Relaxed crystal structures

TlIn2GaTe4 (I222), relaxed in r2SCAN:
{"group": "I222", "cell": {"a": 7.061, "b": 8.568, "c": 8.619}, "sites": [["Tl", "2a", 0, 0, 0], ["In", "2b", 0.5, 0, 0], ["In", "2d", 0, 0.5, 0], ["Ga", "2c", 0, 0, 0.5], ["Te", "8k", 0.2327, 0.1732, 0.6718]]}

Tl2InGaTe4 (I-42m), relaxed in r2SCAN:
{"group": "I-42m", "cell": {"a": 8.624, "c": 7.097}, "sites": [["Ga", "2a", 0, 0, 0], ["In", "2b", 0, 0, 0.5], ["Tl", "4c", 0, 0.5, 0], ["Te", "8i", 0.1713, 0.1713, 0.2329]]}

TlZn2GaTe4 (Ama2), relaxed in r2SCAN:
{"group": "Ama2", "cell": {"a": 11.982, "b": 11.954, "c": 7.109}, "sites": [["Tl", "4a", 0, 0, 0], ["Zn", "8c", 0.1169, 0.2776, 0.8772], ["Ga", "4b", 0.25, 0.1404, 0.3927], ["Te", "4b", 0.25, 0.9383, 0.2427], ["Te", "4b", 0.25, 0.11, 0.7567], ["Te", "8c", 0.086, 0.2615, 0.2474]]}

Zn2GaAlTe4 (Ama2), relaxed in r2SCAN:
{"group": "Ama2", "cell": {"a": 11.846, "b": 11.598, "c": 7.066}, "sites": [["Ga", "4a", 0, 0, 0], ["Zn", "8c", 0.1181, 0.2809, 0.8937], ["Al", "4b", 0.25, 0.1477, 0.4119], ["Te", "4b", 0.25, 0.9441, 0.2485], ["Te", "4b", 0.25, 0.1048, 0.775], ["Te", "8c", 0.0843, 0.2713, 0.2661]]}

TlCd2GaTe4 (Ama2), relaxed in r2SCAN:
{"group": "Ama2", "cell": {"a": 12.55, "b": 12.097, "c": 7.324}, "sites": [["Tl", "4a", 0, 0, 0], ["Cd", "8c", 0.1167, 0.2849, 0.8767], ["Ga", "4b", 0.25, 0.1448, 0.396], ["Te", "4b", 0.25, 0.9533, 0.2245], ["Te", "4b", 0.25, 0.1049, 0.7454], ["Te", "8c", 0.0922, 0.2663, 0.2627]]}

CuGaSi2P4 (I-42m), relaxed in r2SCAN:
{"group": "I-42m", "cell": {"a": 5.241, "c": 10.702}, "sites": [["Cu", "2a", 0, 0, 0], ["Ga", "2b", 0, 0, 0.5], ["Si", "4d", 0, 0.5, 0.25], ["P", "8i", 0.2422, 0.2422, 0.1255]]}

TlCd2GaTe4 (I-42m), relaxed in r2SCAN:
{"group": "I-42m", "cell": {"a": 7.386, "c": 10.261}, "sites": [["Tl", "2a", 0, 0, 0], ["Ga", "2b", 0, 0, 0.5], ["Cd", "4d", 0, 0.5, 0.25], ["Te", "8i", 0.2105, 0.2105, 0.3638]]}

Tl2GaAlTe4 (I-42m), relaxed in r2SCAN:
{"group": "I-42m", "cell": {"a": 8.619, "c": 6.87}, "sites": [["Tl", "4c", 0, 0.5, 0], ["Ga", "2a", 0, 0, 0], ["Al", "2b", 0, 0, 0.5], ["Te", "8i", 0.1657, 0.1657, 0.2506]]}
